Relaxed structures: F-43m InAs(110) on Pm-3m BaZrO3(110)

1 cell of InAs(110) on 1 of BaZrO3(110), with [1-10] along [001]; the film is strained by −2.5% and −2.5% in the plane and +2.2% along its normal. The learned potential PET-MAD placed the film on the substrate, for up to three pairs of terminations. DFT then relaxed up to 6 Å on each side of the interface, with the rest of the substrate held and the rest of the film rigid, and the same atoms of each slab alone.

The strained slab of F-43m InAs(110) alone (11 As and 11 In atoms), relaxed in r2SCAN+rVV10:
22
Lattice="4.1947 0 0 0 5.9322 0 0 0 35.84" pbc="T T F"
As 0.989 1.841 6.657
In 3.086 3.159 7.404
In 0.99 0.655 9.036
As 3.087 5.046 9.171
As 0.991 2.041 11.3
In 3.088 3.584 11.36
In 0.989 0.642 13.521
As 3.086 5.04 13.52
As 0.989 2.074 15.72
In 3.086 3.608 15.72
In 0.989 0.642 17.919
As 3.086 5.04 17.919
As 0.989 2.074 20.118
In 3.086 3.608 20.118
In 0.989 0.642 22.318
As 3.086 5.04 22.317
As 0.991 2.041 24.54
In 3.088 3.583 24.477
As 3.087 5.044 26.668
In 0.99 0.653 26.802
In 3.085 3.156 28.435
As 0.988 1.84 29.183
